Relaxed structures: In0.5Ga0.5As/In0.25Al0.3125Ga0.4375As on In0.375Ga0.625As(001)

Each layer is strained to the substrate's lattice, and an alloy is one quasirandom cell.

Bulk In0.25Al0.3125Ga0.4375As, strained in its (001) plane (5 Al, 16 As, 7 Ga and 4 In atoms), relaxed in r2SCAN+rVV10:
32
Lattice="8.2222 0 0 0 8.2222 0 0 0 11.4249" pbc="T T T"
Ga 4.132 4.131 0.68
Al 8.208 4.128 0.684
In 4.135 8.21 0.69
In 8.201 8.207 0.691
As 2.047 4.206 2.029
As 6.181 4.114 2.117
As 2.057 8.125 2.232
As 6.167 0.006 2.317
In 2.034 2.112 3.595
Ga 6.18 2.112 3.604
Ga 2.042 6.108 3.591
Ga 6.18 6.117 3.598
As 4.11 6.06 4.945
As 4.201 2.159 5.025
As 0.001 6.149 5.024
As 8.126 2.062 5.108
Ga 4.128 4.129 6.444
Ga 8.208 4.124 6.445
In 4.125 8.201 6.454
Al 8.205 8.201 6.461
As 2.057 4.11 7.811
As 6.168 4.12 7.834
As 1.96 0.002 7.94
As 6.259 8.213 7.963
Al 2.041 6.123 9.247
Al 2.042 2.101 9.257
Al 6.182 2.1 9.266
Ga 6.179 6.119 9.255
As 0.002 2.164 10.647
As 4.112 2.151 10.623
As 4.12 6.078 10.6
As 8.213 6.06 10.623

A superlattice of the two layers (6 Al, 48 As, 23 Ga and 19 In atoms), relaxed in r2SCAN:
96
Lattice="8.2222 0 0 0 8.2222 0 0 0 34.8977" pbc="T T T"
Ga 4.148 4.145 0.711
Ga 8.18 4.156 0.707
Ga 4.156 8.178 0.69
In 8.186 8.184 0.716
As 2.054 4.119 2.009
As 2.174 0.003 2.108
As 6.162 4.216 2.135
As 6.053 8.114 2.233
In 2.105 2.098 3.653
In 6.13 2.088 3.665
In 2.093 6.136 3.654
Ga 6.122 6.129 3.66
As 8.114 6.167 5.066
As 0.01 2.049 5.184
As 4.215 6.064 5.193
As 4.114 2.167 5.311
In 8.189 4.148 6.711
Ga 4.153 4.154 6.726
In 4.146 8.191 6.721
In 8.18 8.18 6.717
As 2.162 4.218 8.144
As 6.066 4.117 8.258
As 2.052 8.114 8.254
As 6.163 0.007 8.367
In 2.091 2.086 9.666
Ga 6.126 2.092 9.686
Ga 2.097 6.132 9.662
Ga 6.135 6.143 9.673
As 0.004 6.071 10.982
As 8.118 2.158 11.088
As 4.116 6.171 11.103
As 4.211 2.044 11.208
Ga 4.14 4.14 12.508
Ga 8.185 4.15 12.488
In 8.193 8.191 12.52
Ga 4.151 8.185 12.557
As 2.048 4.115 13.803
As 6.166 4.211 13.914
As 2.151 0.006 13.958
As 6.081 8.119 14.068
In 2.078 2.119 15.476
In 6.15 2.108 15.477
In 2.073 6.114 15.47
Ga 6.145 6.107 15.461
As 8.109 6.07 16.915
As 0.002 2.145 17.047
As 4.22 6.051 16.966
As 4.115 2.169 17.095
Al 8.188 4.15 18.43
Ga 4.156 4.153 18.512
In 4.155 8.182 18.481
In 8.178 8.177 18.466
As 2.029 4.236 19.789
As 6.204 4.12 19.923
As 2.051 8.102 19.988
As 6.171 0.001 20.12
In 2.025 2.112 21.326
Ga 6.188 2.111 21.394
Ga 2.033 6.109 21.376
Ga 6.187 6.118 21.397
As 4.104 6.058 22.723
As 4.185 2.159 22.78
As 0.003 6.151 22.814
As 8.141 2.059 22.878
Ga 4.121 4.122 24.211
Ga 8.211 4.119 24.215
In 4.118 8.205 24.219
Al 8.208 8.204 24.233
As 2.054 4.108 25.58
As 6.166 4.114 25.594
As 1.955 0.001 25.707
As 6.259 8.213 25.721
Al 2.034 2.098 27.015
Al 6.185 2.096 27.022
Al 2.033 6.122 27.007
Ga 6.18 6.116 27.012
As 4.114 6.083 28.343
As 4.109 2.141 28.358
As 0 2.17 28.409
As 8.212 6.053 28.391
Ga 4.124 4.123 29.818
Al 8.207 4.123 29.886
In 4.13 8.212 29.86
In 8.204 8.21 29.867
As 2.079 4.19 31.204
As 6.138 4.109 31.272
As 2.058 8.138 31.411
As 6.164 0.01 31.477
Ga 2.082 6.106 32.742
Ga 6.148 6.115 32.739
In 2.077 2.113 32.8
Ga 6.142 2.114 32.762
As 0 6.061 34.079
As 8.104 2.165 34.208
As 4.12 6.142 34.158
As 4.228 2.068 34.286
